Relaxed point defects in Nb3B2 (P4/mbm)

Each is one defect in a periodic cell, named by the atoms that it adds and removes. Nearby atoms may have rearranged, and its site needn't be the most stable one. Unless it was free, the lattice is the bulk crystal's, which may come from another functional.

One interstitial He atom (B32HeNb48), relaxed in r2SCAN with the lattice free:
81
Lattice="-6.2138 -6.211 -6.606 -6.2153 6.2125 -6.606 6.2138 6.211 -6.606" pbc="T T T"
B -6.871 3.756 -16.508
B -3.759 5.56 -16.509
Nb -6.224 6.192 -16.409
Nb -7.32 2 -14.863
Nb -5.104 4.207 -14.856
Nb -2 5.109 -14.863
Nb -4.211 7.325 -14.859
B -8.655 0.661 -13.216
B -2.457 0.659 -13.219
B -5.558 2.447 -13.21
Nb -9.316 3.112 -13.212
Nb -3.113 3.112 -13.212
B -6.868 3.759 -13.207
B -0.662 3.776 -13.224
B -3.763 5.562 -13.21
Nb -0.002 6.215 -13.211
B -2.45 6.87 -13.21
B -0.658 9.967 -13.219
Nb -8.21 -1.107 -11.56
Nb -2.011 -1.116 -11.56
He 0.197 0.601 -11.56
Nb -10.339 1.131 -11.56
Nb -4.216 1.104 -11.56
Nb -7.312 1.999 -11.56
Nb -1.169 2.07 -11.56
Nb -5.109 4.218 -11.56
Nb 1.1 4.211 -11.56
Nb -2.004 5.112 -11.56
Nb -4.217 7.323 -11.56
Nb -1.108 8.214 -11.56
Nb 1.112 10.409 -11.56
B -6.869 -2.447 -9.913
B -3.765 -0.655 -9.907
Nb -6.213 0.001 -9.909
B -8.655 0.661 -9.905
B -2.457 0.659 -9.902
B -5.558 2.447 -9.911
B 0.655 2.472 -9.887
Nb -9.316 3.112 -9.909
Nb -3.113 3.112 -9.909
B -6.868 3.759 -9.913
B -0.662 3.776 -9.897
B -3.763 5.562 -9.911
B 2.445 5.558 -9.914
Nb -0.002 6.215 -9.91
B -2.45 6.87 -9.911
B 0.657 8.662 -9.908
Nb -7.329 -4.208 -8.265
Nb -5.109 -1.995 -8.261
Nb -4.216 1.107 -8.254
Nb -7.32 2 -8.258
Nb -5.104 4.207 -8.265
Nb 1.105 4.216 -8.253
Nb -2 5.109 -8.258
Nb 4.208 5.098 -8.268
Nb -4.211 7.325 -8.262
Nb 1.998 7.318 -8.261
Nb -2.006 -1.113 -8.247
Nb -1.116 2.003 -8.25
Nb -6.224 6.192 -6.712
B -5.559 -3.739 -6.628
B -3.768 -0.653 -6.601
Nb -0.001 0 -6.601
B -2.455 0.656 -6.602
B -5.557 2.451 -6.607
B 0.654 2.452 -6.603
Nb -3.105 3.107 -6.604
Nb 3.107 3.106 -6.604
B -0.655 3.764 -6.602
B -3.759 5.56 -6.612
B 2.449 5.556 -6.608
Nb 0 6.212 -6.606
Nb -1.997 -1.106 -4.954
Nb -4.22 1.111 -4.954
Nb -1.11 1.997 -4.954
Nb 1.108 4.215 -4.954
Nb -0.001 0 -3.307
B -2.455 0.656 -3.307
B 0.654 2.452 -3.306
Nb -3.105 3.107 -3.305
Nb 3.107 3.106 -3.305
